Relaxed surfaces of Tb10In3Sb3 (P-62m)

Miller indices refer to the conventional cell with roughly a = 9.0 Å, c = 6.6 Å. A slab's termination, or an adsorbate's site, needn't be the most stable one. Unless it was free, the lattice is the bulk crystal's, which may come from another functional.

A (0001) slab (6 In, 6 Sb and 20 Tb atoms, net moment 0.1 μB), relaxed in r2SCAN+rVV10 with the first 16 atoms held:
32
Lattice="8.9318 0 0 -4.4659 7.7352 0 0 0 26.795" pbc="T T F"
Tb 4.466 2.578 10.925
Tb 0 5.157 10.925
Sb 3.517 0 12.573
Tb 6.795 0 12.573
Tb 1.068 1.851 12.573
Sb -1.758 3.046 12.573
Sb 2.708 4.69 12.573
Tb -3.397 5.885 12.573
Tb 4.466 2.578 14.222
Tb 0 5.157 14.222
Tb 2.122 0 15.839
In 5.399 0 15.839
Tb -1.061 1.838 15.839
In 1.766 3.059 15.839
In -2.7 4.676 15.839
Tb 3.405 5.897 15.839
Tb 4.466 2.578 7.684
Tb 0 5.157 7.684
In 5.364 0 9.148
In 1.784 3.09 9.148
In -2.682 4.645 9.148
Tb 2.13 0 9.504
Tb -1.065 1.845 9.504
Tb 3.401 5.89 9.504
Tb 4.466 2.578 17.573
Tb 0 5.157 17.573
Tb 6.742 0 18.932
Tb 1.095 1.896 18.932
Tb -3.371 5.839 18.932
Sb 3.479 0 19.037
Sb -1.739 3.013 19.037
Sb 2.727 4.722 19.037

A (10-12) slab (12 In, 12 Sb and 40 Tb atoms, net moment 4.6 μB), relaxed in r2SCAN+rVV10:
64
Lattice="8.9318 0 0 0 16.7927 0 0 0 26.7858" pbc="T T F"
Sb 7.299 3.939 7.794
In 6.162 12.584 7.836
Tb 8.731 6.575 8.307
Tb 4.337 14.935 8.323
Tb 1.032 2.83 8.508
Tb 3.412 11.395 8.469
Sb 3.582 1.18 8.843
In 0.913 9.569 8.786
Tb 6.795 1.285 9.134
Tb 6.633 9.764 9.131
Tb 4.605 4.233 9.219
Tb 0.024 12.531 9.2
Tb 3.394 8.042 9.861
Sb 7.133 15.112 9.921
Tb 1.079 16.372 9.857
In 6.226 6.886 10.125
In 1.823 5.295 10.395
Sb 2.648 13.706 10.637
Tb 7.879 4.259 11.18
Tb 5.505 12.64 11.193
Tb 0.064 7.914 11.342
Tb 4.53 16.26 11.411
Tb 2.186 2.534 11.928
In 5.415 2.54 11.866
Tb 2.289 10.942 11.944
Sb 7.992 10.927 11.869
Tb 4.424 5.526 12.333
Tb 8.874 13.939 12.369
Tb 7.871 0.883 12.687
Tb 5.562 9.224 12.661
In 1.773 16.495 13.039
Sb 2.719 8.139 13.128
Sb 7.185 6.609 13.658
In 6.239 15.045 13.747
Tb 1.096 5.524 14.125
Tb 3.405 13.865 14.099
Tb 4.408 0.809 14.417
Tb 8.889 9.222 14.453
Tb 6.754 3.806 14.842
Sb 3.526 3.821 14.917
In 0.949 12.207 14.92
Tb 6.652 12.213 14.858
Tb 4.53 6.834 15.443
Tb 0.064 15.28 15.374
Tb 1.04 2.108 15.592
Tb 3.413 10.489 15.606
Sb 7.114 1.042 16.149
In 6.289 9.453 16.39
In 1.76 7.862 16.66
Tb 7.86 6.705 16.925
Tb 5.545 15.168 16.929
Sb 2.668 16.428 16.865
Tb 4.49 2.217 17.586
Tb 0.139 10.515 17.567
Tb 2.167 4.983 17.655
Tb 2.329 13.462 17.652
Sb 8.048 13.568 17.943
In 5.379 5.178 18
Tb 7.878 3.353 18.317
Tb 5.498 11.918 18.277
Tb 4.265 8.173 18.478
Tb 8.802 16.606 18.462
In 1.696 2.164 18.95
Sb 2.833 10.808 18.992

A (10-10) slab (6 In, 6 Sb and 20 Tb atoms, net moment 4.9 μB), relaxed in r2SCAN+rVV10 with the first 12 atoms held:
32
Lattice="6.5316 0 0 0 8.9318 0 0 0 29.0123" pbc="T T F"
Tb 3.266 3.397 11.736
Tb 0 5.527 11.749
Sb 3.266 0.949 13.587
Tb 0 2.343 13.587
Tb 3.266 6.603 13.587
In 0 7.998 13.587
Tb 3.266 3.397 15.438
Tb 0 5.527 15.425
Tb 1.618 0 16.165
Tb 4.914 0 16.165
In 0 2.7 16.646
Sb 3.266 6.224 16.633
Tb 0 1.234 7.919
Tb 3.266 7.686 7.944
Tb 1.626 4.487 8.538
Tb 4.905 4.487 8.538
Sb 3.266 1.74 8.605
In 0 7.213 8.611
In 0 2.731 10.586
Sb 3.266 6.217 10.624
Tb 1.635 0.02 10.937
Tb 4.897 0.02 10.937
Sb 3.266 1.734 18.308
In 0 7.167 18.296
Tb 1.616 4.442 18.76
Tb 4.916 4.442 18.76
Tb 0 1.06 19.425
Tb 3.266 7.838 19.451
Tb 3.266 2.428 21.318
In 0 3.346 21.305
Sb 3.266 5.508 21.311
Tb 0 6.513 21.258
